Relaxed structures: amorphous Fe61Y21Si18

A learned potential made each cell by melting and quenching, and DFT then relaxed it at 0 K.

A cell of the glass, with its volume free (Fe60Si18Y20), relaxed in r2SCAN:
98
Lattice="11.607 0 0 0 11.607 0 0 0 11.607" pbc="T T T"
Y 7.557 1.167 0.406
Fe 3.593 4.152 0.492
Y 1.173 0.145 0.573
Y 9.786 9.763 0.581
Y 0.681 3.806 0.687
Si 2.426 6.326 0.702
Fe 11.428 7.176 0.667
Fe 1.779 8.676 0.955
Si 10.262 1.484 1.194
Fe 9.324 3.876 1.352
Y 8.287 6.764 1.383
Y 3.988 1.523 1.903
Fe 3.393 10.104 1.925
Y 6.202 9.705 2.037
Y 6.325 4.118 2.192
Fe 3.845 7.725 2.317
Fe 10.901 5.627 2.395
Fe 1.304 6.983 2.776
Si 10.47 8.082 2.795
Fe 0.572 9.707 2.808
Fe 8.539 2.211 2.955
Fe 6.505 0.938 3.087
Y 2.945 4.633 3.208
Fe 5.899 7.056 3.429
Y 9.216 11.146 3.422
Y 0.155 1.818 3.608
Si 2.359 11.336 3.641
Si 9.456 4.286 3.709
Fe 8.063 8.304 4.005
Fe 2.418 8.83 4.126
Si 5.224 2.575 4.34
Fe 0.132 4.769 4.46
Fe 9.825 6.614 4.484
Fe 4.882 9.202 4.56
Si 3.903 6.906 4.679
Fe 0.355 7.737 4.744
Si 7.537 6.07 4.786
Fe 7.385 3.559 4.907
Fe 5.051 0.125 5.012
Fe 5.409 4.974 4.988
Fe 0.499 10.516 4.996
Fe 9.429 2.289 5.113
Fe 7.368 1.052 5.229
Si 10.116 9.087 5.165
Fe 7.032 10.135 5.356
Fe 1.846 6.119 5.585
Y 2.791 2.301 5.819
Fe 2.924 10.668 5.876
Fe 9.203 4.771 6.152
Fe 5.767 7.569 6.195
Si 11.193 6.097 6.382
Fe 3.31 8.275 6.542
Fe 5.719 2.726 6.726
Y 11.382 3.103 6.948
Fe 6.945 5.065 6.939
Y 9.681 11.385 6.859
Si 1.012 0.052 7.014
Fe 8.155 2.515 7.128
Fe 5.25 9.879 7.118
Y 8.607 7.72 7.156
Si 4.336 0.499 7.352
Fe 6.685 0.316 7.484
Y 3.91 5.365 7.471
Y 0.508 8.59 7.636
Fe 1.224 5.605 8.074
Fe 2.876 10.246 8.171
Fe 10.327 5.869 8.494
Si 6.137 6.796 8.465
Si 2.059 3.336 8.632
Fe 2.387 0.978 8.698
Fe 4.4 2.581 8.739
Fe 4.29 8.366 8.841
Si 9.617 1.879 8.855
Fe 8.803 4.146 8.854
Fe 6.175 4.359 9.054
Fe 7.032 2.192 9.286
Si 9.883 9.839 9.298
Fe 0.474 11.022 9.301
Fe 8.162 0.073 9.354
Fe 11.461 4.103 9.577
Fe 0.4 1.817 9.767
Fe 7.959 6.159 9.816
Y 7.057 9.11 9.901
Si 0.339 6.459 10.099
Fe 2.417 7.558 10.057
Fe 2.478 5.061 10.177
Fe 9.795 7.626 10.158
Y 4.795 11.583 10.217
Fe 2.416 9.941 10.438
Fe 10.224 0.382 10.564
Fe 0.25 8.935 10.565
Fe 2.856 2.417 10.706
Fe 9.758 2.87 10.872
Si 5.359 2.998 10.994
Fe 9.974 5.362 11.117
Fe 7.603 4.22 11.175
Y 5.176 6.281 11.205
Fe 4.084 8.814 11.573

A cell of the glass, with its volume free (Fe62Si18Y22), relaxed in r2SCAN:
102
Lattice="11.8251 0 0 0 11.8251 0 0 0 11.8251" pbc="T T T"
Fe 10.167 6.26 0.014
Fe 0.256 0.241 0.239
Fe 1.624 2.476 0.26
Fe 4.51 6.003 0.413
Si 2.265 7.274 0.423
Fe 10.191 10.306 0.355
Fe 2.182 4.907 0.471
Fe 11.653 4.23 0.578
Fe 6.71 4.525 0.621
Fe 9.067 4.162 0.662
Si 7.823 9.814 0.942
Fe 8.597 0.275 0.966
Y 4.628 8.852 0.981
Fe 7.013 2.075 1.395
Fe 9.756 8.233 1.427
Fe 0.149 6.404 1.623
Fe 9.87 2.217 1.687
Y 4.324 3.501 1.878
Y 0.994 9.643 1.962
Y 3.011 0.445 2.24
Fe 0.405 1.772 2.237
Fe 8.725 6.087 2.178
Si 10.662 11.765 2.161
Si 6.021 6.166 2.362
Fe 1.299 3.939 2.615
Fe 7.52 8.218 2.611
Fe 10.596 4.473 2.747
Y 2.785 6.55 3.112
Fe 9.084 10.194 3.106
Y 6.317 11.234 3.066
Fe 8.828 0.934 3.483
Y 7.708 3.727 3.482
Si 3.624 9.639 3.488
Fe 5.38 8.065 3.913
Fe 10.859 2.305 4.062
Y 10.526 7.586 4.066
Fe 7.315 6.558 4.404
Si 3.014 3.959 4.454
Fe 1.775 1.878 4.602
Fe 5.206 5.243 4.671
Fe 2.501 11.222 4.845
Si 1.254 9.03 4.92
Fe 7.33 9.041 4.864
Y 11.434 11.406 4.865
Y 5.066 2.059 5.276
Fe 7.948 11.405 5.302
Y 0.212 4.537 5.413
Si 9.165 5.346 5.414
Fe 3.357 8.142 5.365
Si 9.347 9.612 5.742
Si 3.293 5.856 5.941
Y 4.947 10.266 6.102
Y 9.108 2.201 6.304
Fe 6.968 5.01 6.314
Fe 5.833 7.383 6.331
Fe 0.263 1.744 6.468
Fe 1.242 7.165 6.528
Fe 11.323 8.727 6.615
Si 2.581 0.863 6.674
Fe 8.361 7.495 6.687
Fe 10.597 6.573 6.911
Si 6.778 0.517 7.088
Fe 7.512 10.061 7.392
Fe 3.69 7.548 7.514
Y 2.621 3.693 7.637
Y 1.864 9.984 7.714
Fe 4.953 5.515 7.787
Fe 9.248 4.662 7.868
Fe 11.419 3.38 8.105
Y 10.116 10.842 8.174
Y 6.548 3.092 8.407
Fe 0.184 5.61 8.471
Fe 7.146 6.165 8.498
Y 4.421 0.491 8.812
Si 1.87 7.246 8.831
Si 8.082 8.375 8.934
Fe 11.602 8.183 8.986
Fe 9.549 2.346 9.149
Fe 7.785 0.54 9.258
Fe 9.664 6.583 9.271
Y 1.025 1.169 9.373
Y 5.146 8.525 9.425
Si 1.103 4.006 10.194
Fe 10.462 4.463 10.195
Fe 8.07 4.564 10.227
Si 5.573 5.212 10.232
Fe 3.25 6 10.196
Fe 0.166 10.231 10.413
Fe 8.146 10.292 10.367
Fe 3.582 3.654 10.486
Fe 2.104 8.872 10.535
Fe 9.827 8.6 10.577
Si 9.817 0.332 10.691
Fe 0.625 6.274 10.741
Fe 5.798 2.789 11.108
Fe 8.264 2.256 11.161
Fe 2.559 11.108 11.206
Fe 10.969 2.325 11.273
Si 3.622 1.501 11.366
Y 7.45 7.152 11.55
Y 5.993 11.761 11.576
Fe 11.789 8.245 11.763

A cell of the glass, with its volume free (Fe60Si18Y20), relaxed in r2SCAN:
98
Lattice="11.5769 0 0 0 11.5769 0 0 0 11.5769" pbc="T T T"
Si 5.03 10.833 0.152
Fe 1.316 3.97 0.254
Fe 2.624 2.119 0.537
Fe 8.753 1.813 0.595
Fe 7.6 3.9 0.913
Fe 3.251 6.472 0.968
Fe 1.113 0.205 1.098
Fe 11.22 2.142 1.226
Si 5.589 7.217 1.154
Fe 7.157 11.37 1.205
Y 2.727 9.34 1.481
Y 8.384 8.496 1.562
Fe 1.155 5.935 1.708
Fe 5.721 9.511 2.109
Si 11.314 9.855 2.107
Fe 2.735 4.114 2.268
Si 9.363 3.365 2.387
Y 5.494 4.471 2.373
Si 10.478 6.299 2.396
Fe 7.188 1.86 2.548
Y 4.256 0.901 2.614
Fe 0.024 4.116 2.601
Fe 8.129 5.676 2.628
Si 1.471 2.145 2.786
Fe 0.775 7.943 2.943
Y 9.626 0.405 3.069
Fe 6.407 7.533 3.481
Fe 6.941 11.02 3.699
Y 3.303 6.608 3.77
Fe 7.73 3.679 4.084
Fe 9.824 4.922 4.347
Y 1.06 11.281 4.302
Fe 10.988 2.666 4.425
Fe 0.195 6.326 4.497
Y 9.894 8.488 4.451
Fe 1.397 4.211 4.576
Si 3.827 3.887 4.684
Y 4.313 9.715 4.725
Fe 5.694 2.315 4.792
Si 7.856 1.495 5.083
Fe 2.462 2.097 5.11
Fe 7.82 6.29 5.111
Fe 1.656 8.431 5.138
Fe 5.916 4.854 5.305
Fe 7.134 9.043 5.353
Si 5.538 7.207 5.693
Fe 8.609 10.929 5.774
Si 4.086 0.762 5.981
Fe 6.257 11.55 6.012
Fe 9.988 1.279 6.23
Fe 8.633 3.529 6.349
Fe 3.813 5.606 6.379
Fe 11.152 4.252 6.493
Fe 1.367 6.241 6.532
Fe 9.974 6.334 6.506
Si 10.893 10.589 6.539
Si 0.549 2.011 6.696
Fe 0.082 8.223 6.798
Fe 3.203 7.848 6.949
Fe 2.117 3.953 6.955
Fe 5.342 8.978 7.23
Fe 9.351 8.955 7.187
Fe 7.545 7.55 7.325
Si 7.233 5.188 7.376
Y 2.053 10.467 7.527
Fe 7.676 1.316 7.642
Fe 2.642 1.704 7.596
Y 5.05 3.218 7.595
Fe 7.416 10.262 7.757
Fe 5.301 6.501 8.03
Fe 10.117 2.731 8.12
Si 9.505 4.988 8.405
Fe 9.51 11.323 8.377
Fe 2.89 5.867 8.561
Fe 0.296 5.426 8.658
Y 5.012 11.388 8.745
Fe 10.184 7.242 8.817
Fe 1.227 7.757 8.84
Fe 11.121 9.57 8.93
Fe 7.791 3.439 8.989
Si 6.466 8.672 9.174
Fe 1.891 3.775 9.366
Fe 8.778 8.983 9.647
Y 0.483 1.352 9.802
Si 8.843 1.523 9.807
Si 3.391 2.017 9.793
Y 3.817 8.261 10.096
Fe 7.451 10.981 10.222
Y 7.463 6.241 10.34
Si 1.33 10.1 10.402
Fe 1.729 6.04 10.651
Y 4.289 4.669 10.851
Fe 2.993 0.024 11.013
Y 6.056 1.926 11.124
Y 10.239 4.347 11.169
Fe 6.438 9.046 11.405
Y 10.047 10.956 11.373
Y 11.376 7.81 11.496

A cell of the glass, with its volume free (Fe62Si18Y22), relaxed in r2SCAN:
102
Lattice="11.8292 0 0 0 11.8292 0 0 0 11.8292" pbc="T T T"
Fe 7.808 1.693 0.085
Fe 0.656 2.246 0.144
Fe 3.208 1.018 0.516
Fe 6.206 3.723 0.725
Fe 5.819 9.364 0.883
Fe 1.402 4.697 1.172
Fe 10.575 1.698 1.436
Fe 3.618 3.306 1.411
Y 8.293 6.374 1.459
Fe 9.385 11.377 1.48
Fe 3.713 5.766 1.62
Fe 10.92 4.035 1.679
Si 11.246 6.397 1.734
Y 0.816 11.389 1.732
Fe 7.973 9.387 1.798
Fe 5.377 1.612 1.927
Fe 6.975 11.705 1.867
Fe 4.348 11.12 1.955
Fe 1.374 2.602 2.349
Y 1.671 7.862 2.417
Fe 4.161 8.507 2.427
Fe 5.897 5.113 2.543
Y 8.245 2.763 2.839
Fe 6.121 7.531 2.801
Si 3.068 1.07 2.896
Y 10.337 8.991 3.277
Si 10.347 0.39 3.469
Fe 5.903 10.09 3.502
Fe 11.185 2.611 3.692
Fe 3.156 10.312 3.804
Fe 8.233 11.144 3.767
Si 4.187 6.4 3.875
Si 6.523 0.856 4.132
Y 4.49 3.265 4.133
Y 1.479 5.052 4.174
Fe 7.697 8.552 4.163
Y 10.037 5.463 4.361
Si 0.974 9.749 4.439
Fe 4.39 0.328 4.68
Fe 2.707 8.06 5.019
Fe 5.302 8.232 5.176
Y 1.249 0.697 5.285
Y 6.851 5.708 5.327
Fe 0.224 7.67 5.469
Si 8.739 10.03 5.705
Fe 6.486 10.885 5.8
Fe 9.72 7.874 5.906
Fe 11.513 3.433 5.955
Fe 11.026 9.958 6
Si 4.003 10.21 5.978
Y 9.632 1.038 6.168
Fe 3.938 5.842 6.179
Fe 7.447 8.232 6.605
Y 6.608 2.316 6.866
Fe 11.249 5.592 6.867
Fe 1.492 9.595 6.851
Fe 3.887 0.536 7.019
Fe 1.696 6.674 7.015
Y 2.646 3.368 7.061
Fe 9.277 3.966 7.081
Fe 3.633 8.137 7.119
Fe 5.668 9.363 7.541
Fe 8.81 6.425 7.573
Fe 5.649 6.743 7.68
Si 11.539 11.198 7.866
Si 5.766 11.613 8.222
Si 5.033 4.499 8.326
Fe 1.967 0.274 8.404
Fe 3.577 10.316 8.446
Y 11.115 7.917 8.452
Y 8.475 10.398 8.529
Fe 3.307 6.128 8.649
Fe 4.785 2.066 8.736
Y 11.675 2.4 8.661
Fe 7.447 4.973 8.702
Si 0.936 5.143 8.725
Si 2.113 8.41 8.87
Fe 7.128 7.931 8.997
Fe 10.094 4.852 9.188
Fe 8.636 2.604 9.275
Si 4.523 8.17 9.334
Fe 0.886 10.247 9.665
Fe 6.907 0.858 9.913
Fe 3.94 0.337 9.977
Fe 6.397 3.348 9.997
Fe 5.906 9.961 10.091
Fe 8.695 6.646 10.204
Y 2.996 3.572 10.451
Y 10.423 0.258 10.663
Si 1.604 0.453 10.758
Fe 0.348 4.301 10.831
Y 5.598 6.239 11.108
Fe 8.177 4.406 11.17
Y 1.675 6.776 11.157
Si 10.174 3.083 11.272
Si 7.632 8.571 11.252
Si 5.17 2.002 11.371
Fe 10.475 5.639 11.466
Y 3.206 9.794 11.475
Fe 7.876 10.905 11.506
Y 10.53 8.849 11.764
Fe 5.55 11.642 11.784
